Relaxed surfaces of ZnGa2S4 (P-42m)

Miller indices refer to the conventional cell with roughly a = 5.1 Å, c = 5.3 Å. A slab's termination, or an adsorbate's site, needn't be the most stable one. Unless it was free, the lattice is the bulk crystal's, which may come from another functional.

A (101) slab (16 Ga, 32 S and 8 Zn atoms), relaxed in PBEsol:
56
Lattice="5.1589 0 0 0 14.8282 0 0 0 28.8025" pbc="T T F"
S 1.473 0.365 6.933
S 1.289 11.28 6.932
Ga 2.183 13.226 7.454
S 4.209 5.772 8.109
Zn 0.03 0.293 8.661
S 3.769 2.183 8.702
S 3.769 9.453 8.716
Ga 5.157 11.306 8.749
S 3.874 13.203 8.971
Ga 4.944 4.051 9.167
Zn 4.959 7.552 9.164
S 1.34 11.484 10.645
S 1.32 0.217 10.677
Ga 2.576 2.095 10.667
S 1.45 4.126 10.681
S 1.416 7.592 10.749
Ga 2.582 9.588 10.673
Ga 0.011 0.355 12.532
S 3.832 5.931 12.453
Zn 0.007 11.48 12.525
S 3.792 13.351 12.455
S 3.812 2.204 12.607
Zn 0.048 4.06 12.568
Ga 0.032 7.777 12.58
S 3.805 9.599 12.624
S 1.394 0.514 14.366
S 1.394 4.015 14.437
Ga 2.598 5.965 14.402
S 1.391 7.916 14.406
S 1.391 11.441 14.397
Ga 2.598 13.392 14.401
Zn 0.048 0.469 16.234
S 3.812 2.324 16.195
S 3.805 9.758 16.179
Ga 0.032 11.58 16.222
Ga 0.011 4.174 16.27
S 3.792 6.006 16.347
Zn 0.007 7.877 16.277
S 3.832 13.426 16.349
S 1.45 0.403 18.121
Ga 2.576 2.434 18.135
S 1.32 4.312 18.125
Ga 2.582 9.769 18.13
S 1.416 11.765 18.053
S 1.34 7.873 18.157
Ga 4.944 0.478 19.635
Zn 4.959 11.805 19.639
S 3.874 6.154 19.832
S 3.769 2.346 20.1
Zn 0.03 4.236 20.142
Ga 5.157 8.051 20.054
S 3.769 9.904 20.086
S 4.209 13.585 20.694
Ga 2.183 6.131 21.348
S 1.473 4.164 21.869
S 1.289 8.077 21.871

A (101) slab (8 Ga, 16 S and 4 Zn atoms), relaxed in PBEsol with the first 14 atoms held:
28
Lattice="5.1589 0 0 0 7.4141 0 0 0 27.0223" pbc="T T F"
S 3.79 2.106 10.675
Zn 0 0.235 10.768
Ga 0 3.942 10.768
S 3.79 5.777 10.862
S 1.369 0.201 12.642
Ga 2.579 2.147 12.621
S 1.369 4.093 12.6
S 3.79 5.931 14.38
Ga 0 0.352 14.474
Zn 0 4.059 14.474
S 3.79 2.188 14.567
S 1.369 0.504 16.305
S 1.369 4.025 16.347
Ga 2.579 5.971 16.326
S 4.064 1.969 6.345
S 3.725 5.717 6.946
Zn 4.867 3.752 7.362
Ga 4.787 0.265 7.47
S 1.4 0.319 8.857
S 1.36 3.772 8.897
Ga 2.532 5.733 8.951
S 3.886 2.316 17.99
Ga 5.154 4.217 18.237
Zn 0.041 0.415 18.318
S 3.764 6.016 18.273
Ga 2.206 2.308 19.516
S 1.448 0.366 20.08
S 1.288 4.23 20.057

A (001) slab (12 Ga, 24 S and 6 Zn atoms), relaxed in PBEsol:
42
Lattice="7.2958 0 0 0 7.2958 0 0 0 29.9148" pbc="T T F"
Zn 0 0 8.088
S 2.113 0 8.247
S 5.183 0 8.247
S 1.848 3.648 8.169
S 5.448 3.648 8.169
Ga 1.892 1.966 9.615
Ga 5.404 1.966 9.615
Ga 1.892 5.33 9.615
Ga 5.404 5.33 9.615
S 0 1.886 10.935
S 0 5.41 10.935
S 3.648 1.711 11.059
S 3.648 5.585 11.059
Zn 0 0 12.277
Zn 3.648 3.648 12.33
S 1.927 0 13.576
S 5.369 0 13.576
S 1.699 3.648 13.571
S 5.597 3.648 13.571
Ga 1.821 1.827 14.957
Ga 5.475 1.827 14.957
Ga 1.821 5.468 14.957
Ga 5.475 5.468 14.957
S 3.648 1.721 16.338
S 0 1.949 16.343
S 0 5.347 16.343
S 3.648 5.575 16.338
Zn 0 0 17.585
Zn 3.648 3.648 17.638
S 1.937 0 18.855
S 5.359 0 18.855
S 1.762 3.648 18.979
S 5.534 3.648 18.979
Ga 1.682 1.756 20.3
Ga 5.614 1.756 20.3
Ga 1.682 5.54 20.3
Ga 5.614 5.54 20.3
S 3.648 1.535 21.668
S 0 1.8 21.746
S 0 5.496 21.746
S 3.648 5.761 21.668
Zn 3.648 3.648 21.827

A (112) slab (10 Ga, 20 S and 5 Zn atoms), relaxed in PBEsol with the first 11 atoms held:
35
Lattice="7.2958 0 0 0 9.0323 0 0 0 24.7349" pbc="T T F"
Ga 1.824 3.236 11.271
Ga 5.472 3.236 11.271
S 1.936 5.524 11.313
S 5.359 5.524 11.313
S 0 8.597 12.238
Zn 0 6.279 12.346
S 3.648 8.415 12.371
Ga 1.824 0.289 13.422
Ga 5.472 0.289 13.422
S 1.712 2.578 13.464
S 5.584 2.578 13.464
S 7.287 1.624 6.699
Zn 0.002 3.462 7.808
S 0.005 5.667 7.85
S 3.653 5.325 7.962
Ga 0.002 0.476 8.584
S 1.955 8.431 8.922
S 5.355 8.43 8.963
Ga 1.913 6.152 9.082
Ga 5.394 6.152 9.083
S 0.004 2.487 10.076
S 3.647 2.544 10.058
Zn 3.637 0.27 10.243
S 3.742 5.592 14.425
S 0.015 5.398 14.509
Zn 3.63 3.229 14.653
Ga 1.844 6.508 15.077
S 1.902 8.661 15.648
S 5.323 8.66 15.613
Ga 5.535 6.381 15.714
Zn 7.183 0.633 16.402
S 3.767 2.495 16.743
Ga 5.654 3.459 17.256
S 0.292 2.46 17.492
S 5.732 5.654 17.771

A (110) slab (16 Ga, 32 S and 8 Zn atoms), relaxed in PBEsol:
56
Lattice="5.3249 0 0 0 14.5915 0 0 0 28.5315" pbc="T T F"
S 4.117 1.607 6.955
S 4.117 5.689 6.955
Zn 4.909 3.648 7.318
S 1.738 10.944 8.083
Ga 2.72 1.82 8.62
Ga 2.72 5.476 8.62
S 1.258 7.354 8.586
S 1.258 14.533 8.586
S 1.352 3.648 8.841
Ga 2.454 9.147 9.136
Ga 2.454 12.74 9.136
Zn 0 0.069 10.555
S 4.005 1.925 10.589
S 4.005 5.37 10.589
Zn 0 7.227 10.555
S 4.091 9.247 10.654
S 4.091 12.641 10.654
S 1.269 3.648 12.346
S 1.311 10.944 12.291
Ga 2.666 1.829 12.404
Ga 2.666 5.466 12.404
S 1.279 7.303 12.515
Ga 2.683 9.104 12.492
Ga 2.683 12.783 12.492
S 1.279 14.584 12.515
S 4.057 1.708 14.242
S 4.057 5.588 14.242
Zn 0.008 10.944 14.25
Zn 0.008 3.648 14.282
S 4.057 9.004 14.29
S 4.057 12.884 14.29
S 1.279 0.007 16.016
Ga 2.683 1.808 16.04
Ga 2.683 5.487 16.04
S 1.279 7.289 16.016
Ga 2.666 9.125 16.128
Ga 2.666 12.762 16.128
S 1.311 3.648 16.24
S 1.269 10.944 16.185
S 4.091 1.951 17.877
S 4.091 5.345 17.877
S 4.005 9.221 17.943
S 4.005 12.666 17.943
Zn 0 7.364 17.976
Zn 0 14.523 17.976
Ga 2.454 1.852 19.395
Ga 2.454 5.444 19.395
S 1.352 10.944 19.691
S 1.258 0.059 19.945
S 1.258 7.237 19.945
Ga 2.72 9.115 19.911
Ga 2.72 12.772 19.911
S 1.738 3.648 20.448
Zn 4.909 10.944 21.214
S 4.117 8.903 21.577
S 4.117 12.984 21.577
